Relaxed structures: Ge/Al0.0625Ga0.9375P0.6875Sb0.3125 on GaAs(110)

Each layer is strained to the substrate's lattice, and an alloy is one quasirandom cell.

Bulk Al0.0625Ga0.9375P0.6875Sb0.3125, strained in its (110) plane (1 Al, 15 Ga, 11 P and 5 Sb atoms), relaxed in r2SCAN+rVV10:
32
Lattice="7.9917 0 0 0 11.302 0 0 0 7.9845" pbc="T T T"
Al 0.016 11.147 0.856
Sb 2.05 4.249 1
Sb 5.937 4.241 0.986
Ga 3.99 5.938 0.97
P 2.034 9.886 0.995
P 5.949 9.887 0.994
Ga 3.966 11.278 1.007
Ga 7.99 5.772 1.18
Sb 0.021 1.339 2.993
P 3.949 1.279 3.017
Ga 5.801 2.666 2.99
P 0.029 7.183 3.048
P 3.976 7.178 3.018
Ga 2.012 8.547 3.003
Ga 5.983 8.518 3.027
Ga 2.167 2.805 3.13
Ga 0.154 5.634 4.858
P 2.072 4.239 4.997
Sb 5.965 4.234 4.988
Ga 3.892 5.797 5.013
P 2.032 9.895 4.994
P 5.953 9.898 4.993
Ga 3.99 11.257 4.982
Ga 7.99 11.144 5.086
Ga 2.01 2.713 6.866
P 0.034 1.289 6.953
P 3.979 1.303 6.965
Ga 6.005 2.579 6.972
Sb 0.008 7.14 6.977
P 3.963 7.194 6.954
Ga 2.121 8.619 6.982
Ga 5.846 8.59 6.96

A superlattice of the two layers (2 Al, 30 Ga, 64 Ge, 22 P and 10 Sb atoms), relaxed in r2SCAN:
128
Lattice="7.9917 0 0 0 11.302 0 0 0 31.9564" pbc="T T T"
Ge 2.012 4.216 0.939
Ge 3.992 5.68 0.929
Ge 5.966 9.953 0.907
Ge 0.008 0.044 0.98
Ge 3.987 0.093 0.989
Ge 5.971 4.201 0.986
Ge 2.023 9.959 0.956
Ge 7.986 5.575 1.09
Ge 3.999 7.139 2.925
Ge 5.99 8.569 2.938
Ge 3.998 1.505 2.992
Ge 7.984 1.505 2.958
Ge 2.007 2.908 2.994
Ge 5.979 2.919 3.041
Ge 7.984 7.134 2.981
Ge 1.998 8.552 2.956
Ge 0 0.07 4.944
Ge 3.992 0.053 4.961
Ge 1.993 4.327 4.982
Ge 5.995 4.329 5.015
Ge 3.995 5.737 4.952
Ge 7.989 5.747 5
Ge 1.992 9.947 4.973
Ge 5.996 9.952 4.966
Ge 0 1.48 6.948
Ge 3.993 1.476 6.962
Ge 1.998 2.9 6.97
Ge 5.991 2.894 6.983
Ge 0 7.152 6.998
Ge 3.993 7.152 6.96
Ge 1.996 8.562 6.989
Ge 5.993 8.561 6.985
Ge 0.001 0.077 8.954
Ge 3.993 0.081 8.98
Ge 2 4.32 8.963
Ge 5.989 4.319 8.962
Ge 3.995 5.734 8.961
Ge 7.99 5.726 8.984
Ge 1.999 9.963 8.997
Ge 5.991 9.964 8.997
Ge 0.001 1.511 10.929
Ge 3.994 1.505 10.972
Ge 1.999 2.923 10.965
Ge 5.992 2.918 10.95
Ge 0.001 7.121 10.997
Ge 3.995 7.119 10.987
Ge 1.998 8.535 10.999
Ge 5.993 8.535 11.004
Ge 0.002 0.097 12.907
Ge 3.994 0.076 12.958
Ge 1.994 4.309 12.988
Ge 5.997 4.31 12.955
Ge 3.998 5.726 13.014
Ge 7.989 5.74 13.023
Ge 1.99 9.988 12.973
Ge 6.002 9.993 12.98
Ge 6 2.777 14.846
Ge 1.994 2.764 14.889
Ge 7.985 1.349 14.983
Ge 4.004 1.371 15.022
Ge 4.002 7.17 15.005
Ge 7.987 7.16 15.032
Ge 2.005 8.555 14.97
Ge 5.989 8.575 14.991
Al 0.007 11.059 16.886
Sb 5.967 4.247 16.99
Sb 2.028 4.256 17.039
P 2.024 9.79 17.001
P 5.967 9.791 17.049
Ga 3.982 11.202 17.009
Ga 0.002 5.845 17.059
Ga 3.997 5.904 17.059
Ga 5.824 2.567 18.936
Sb 0.036 1.241 19.022
P 3.952 1.198 19.024
P 0.031 7.103 19.045
Ga 2.007 8.465 19.03
Ga 2.162 2.726 19.12
P 3.973 7.108 19.1
Ga 5.99 8.425 19.071
Ga 0.152 5.546 20.842
Sb 5.962 4.145 20.953
P 2.072 4.156 20.998
P 2.036 9.832 21.006
P 5.953 9.834 21.011
Ga 3.993 11.199 21.004
Ga 3.89 5.713 21.052
Ga 0 11.073 21.129
Ga 2.007 2.643 22.877
P 0.03 1.229 22.984
P 3.979 1.242 22.98
Ga 6.003 2.519 22.971
Sb 0.01 7.059 22.958
P 3.968 7.112 22.981
Ga 2.124 8.539 22.983
Ga 5.849 8.513 22.964
Al 0.014 11.079 24.863
Sb 2.049 4.174 24.995
Sb 5.939 4.164 24.989
Ga 3.99 5.861 24.975
P 2.034 9.822 24.967
P 5.951 9.821 24.966
Ga 3.97 11.209 24.993
Ga 7.99 5.701 25.152
Sb 0.023 1.245 27.025
P 3.955 1.201 27.009
Ga 5.811 2.584 27.004
P 0.027 7.124 27.011
P 3.975 7.127 26.996
Ga 2.009 8.492 26.967
Ga 5.984 8.462 26.987
Ga 2.165 2.717 27.119
Ga 0.155 5.552 28.798
P 2.071 4.173 28.963
Sb 5.964 4.173 28.993
Ga 3.885 5.719 28.955
P 2.036 9.81 28.972
P 5.95 9.811 28.964
Ga 3.991 11.19 28.984
Ga 7.99 11.064 29.141
P 3.979 1.34 30.917
Ga 2.002 2.762 30.927
P 3.959 7.048 30.929
Sb 0.016 7.051 30.912
Ga 5.836 8.487 30.91
P 0.023 1.318 30.955
Ga 2.136 8.537 30.956
Ga 6.001 2.63 31.081
